Relaxed structures: Im-3m Na(100) on Fm-3m InTe(100)

9 cells of Na(100) on 8 of InTe(100), with [010] along [001]; the film is strained by −1.2% and −1.2% in the plane and +2.2% along its normal. The learned potential PET-MAD placed the film on the substrate, for up to three pairs of terminations. DFT then relaxed up to 6 Å on each side of the interface, with the rest of the substrate held and the rest of the film rigid, and the same atoms of each slab alone.

The interface (In32Na54Te32), relaxed in r2SCAN+rVV10:
118
Lattice="8.7645 8.7645 0 -8.7645 8.7645 0 0 0 35.84" pbc="T T F"
Te -0.003 4.377 6.854
Te -4.385 8.76 6.854
Te -0.003 8.76 6.854
Te 4.38 8.76 6.854
Te -4.385 13.142 6.854
Te -0.003 13.142 6.854
Te 4.38 13.142 6.854
Te -0.003 17.524 6.854
In -2.194 6.565 7.139
In 2.188 6.565 7.139
In -6.577 10.947 7.139
In -2.194 10.947 7.139
In 2.188 10.947 7.139
In 6.57 10.947 7.139
In -2.194 15.329 7.139
In 2.188 15.329 7.139
In 0.001 4.377 9.967
In -4.381 8.759 9.967
In 0.001 8.759 9.967
In 4.384 8.759 9.967
In -4.381 13.142 9.967
In 0.001 13.142 9.967
In 4.384 13.142 9.967
In 0.001 17.524 9.967
Te -2.191 6.57 10.151
Te 2.191 6.57 10.151
Te -6.574 10.952 10.151
Te -2.191 10.952 10.151
Te 2.191 10.952 10.151
Te 6.573 10.952 10.151
Te -2.191 15.335 10.151
Te 2.191 15.335 10.151
Te 0.004 4.37 13.161
In -2.2 6.573 13.224
In 2.208 6.573 13.223
Te 0.003 8.776 13.16
In -6.566 10.948 13.235
In 6.574 10.948 13.235
In -2.191 10.963 13.235
In 2.198 10.963 13.235
In -6.575 6.573 13.27
Te -4.389 8.763 13.336
Te 4.397 8.764 13.337
Te -4.367 13.147 13.338
Te 4.375 13.148 13.338
In -2.183 15.337 13.271
Te 0.004 13.152 13.37
Te 0.004 17.523 13.37
In 0.008 4.423 16.012
In 0.007 8.728 16.012
In 0.007 0.054 16.297
In -4.323 4.376 16.252
In 4.337 4.376 16.252
In -4.322 8.776 16.25
In 4.337 8.776 16.252
In 0.007 13.097 16.298
Te -2.204 2.288 16.522
Te 2.22 2.287 16.522
Te -2.057 6.574 16.512
Te 2.074 6.576 16.51
Te -2.206 10.864 16.523
Te 2.219 10.865 16.521
Te -2.169 15.341 16.529
Te 2.181 15.341 16.526
Na 0.009 2.627 18.617
Na -4.106 6.579 18.622
Na 4.117 6.577 18.626
Na 0.009 10.524 18.615
Na -6.448 8.91 18.665
Na 6.466 8.912 18.666
Na -2.299 13.007 18.666
Na 2.315 13.008 18.664
Na 0.009 15.341 18.78
Na 0.011 6.578 18.974
Na -3.03 3.545 19.534
Na 3.053 3.533 19.547
Na -3.03 9.615 19.541
Na 3.055 9.622 19.538
Na 0.017 0.546 21.262
Na -6.044 6.575 21.275
Na 6.069 6.578 21.276
Na 0.013 12.603 21.258
Na 0.017 3.914 22.193
Na -2.663 6.575 22.173
Na 2.693 6.577 22.175
Na 0.017 9.237 22.191
Na -5.595 9.701 22.418
Na 5.629 9.71 22.412
Na -3.134 12.211 22.419
Na 3.166 12.213 22.418
Na 0.016 15.338 23.088
Na 0.017 0.732 24.701
Na -2.904 3.653 24.701
Na 2.939 3.653 24.701
Na -5.826 6.575 24.701
Na 0.017 6.575 24.701
Na 5.86 6.575 24.701
Na -2.905 9.496 24.701
Na 2.939 9.496 24.701
Na 0.017 12.418 24.701
Na 0.009 3.643 26.824
Na -2.913 6.564 26.824
Na 2.93 6.564 26.824
Na -5.834 9.486 26.824
Na 0.009 9.486 26.824
Na 5.852 9.486 26.824
Na -2.913 12.407 26.824
Na 2.93 12.407 26.824
Na 0.009 15.329 26.824
Na 0.01 0.724 28.979
Na -2.911 3.646 28.979
Na 2.932 3.646 28.979
Na -5.833 6.567 28.979
Na 0.01 6.567 28.979
Na 5.853 6.567 28.979
Na -2.911 9.489 28.979
Na 2.932 9.489 28.979
Na 0.01 12.41 28.979

The strained slab of Im-3m Na(100) alone (Na54), relaxed in r2SCAN+rVV10:
54
Lattice="8.7645 8.7645 0 -8.7645 8.7645 0 0 0 24" pbc="T T F"
Na -2.892 6.574 6.643
Na 0.026 9.478 6.649
Na 5.872 9.484 6.644
Na 2.948 12.405 6.636
Na 0.024 15.33 6.641
Na 0.022 3.646 6.652
Na 2.952 6.558 6.654
Na -5.817 9.497 6.657
Na -2.89 12.404 6.657
Na -5.821 6.565 8.842
Na 2.947 9.49 8.849
Na 0.031 12.411 8.849
Na 0.024 0.72 8.857
Na -2.902 3.65 8.851
Na 2.942 3.65 8.861
Na 0.026 6.568 8.853
Na 5.873 6.569 8.858
Na -2.901 9.488 8.852
Na 0.015 3.643 10.965
Na -2.905 6.565 10.963
Na 2.945 6.573 10.964
Na -5.818 9.488 10.958
Na 0.021 9.49 10.961
Na 5.863 9.498 10.966
Na -2.893 12.405 10.963
Na 2.944 12.406 10.962
Na 0.031 15.328 10.969
Na 0.024 0.727 13.085
Na -2.898 3.649 13.085
Na 2.945 3.649 13.085
Na -5.819 6.571 13.085
Na 0.024 6.571 13.085
Na 5.867 6.57 13.085
Na -2.898 9.492 13.085
Na 2.945 9.492 13.085
Na 0.024 12.414 13.085
Na 0.015 3.638 15.208
Na -2.906 6.56 15.208
Na 2.937 6.56 15.208
Na -5.828 9.481 15.208
Na 0.015 9.481 15.208
Na 5.858 9.481 15.208
Na -2.906 12.403 15.208
Na 2.937 12.403 15.208
Na 0.015 15.324 15.208
Na 0.017 0.72 17.363
Na -2.905 3.641 17.363
Na 2.938 3.641 17.363
Na -5.826 6.563 17.363
Na 0.017 6.563 17.363
Na 5.86 6.563 17.363
Na -2.905 9.484 17.363
Na 2.938 9.484 17.363
Na 0.017 12.406 17.363
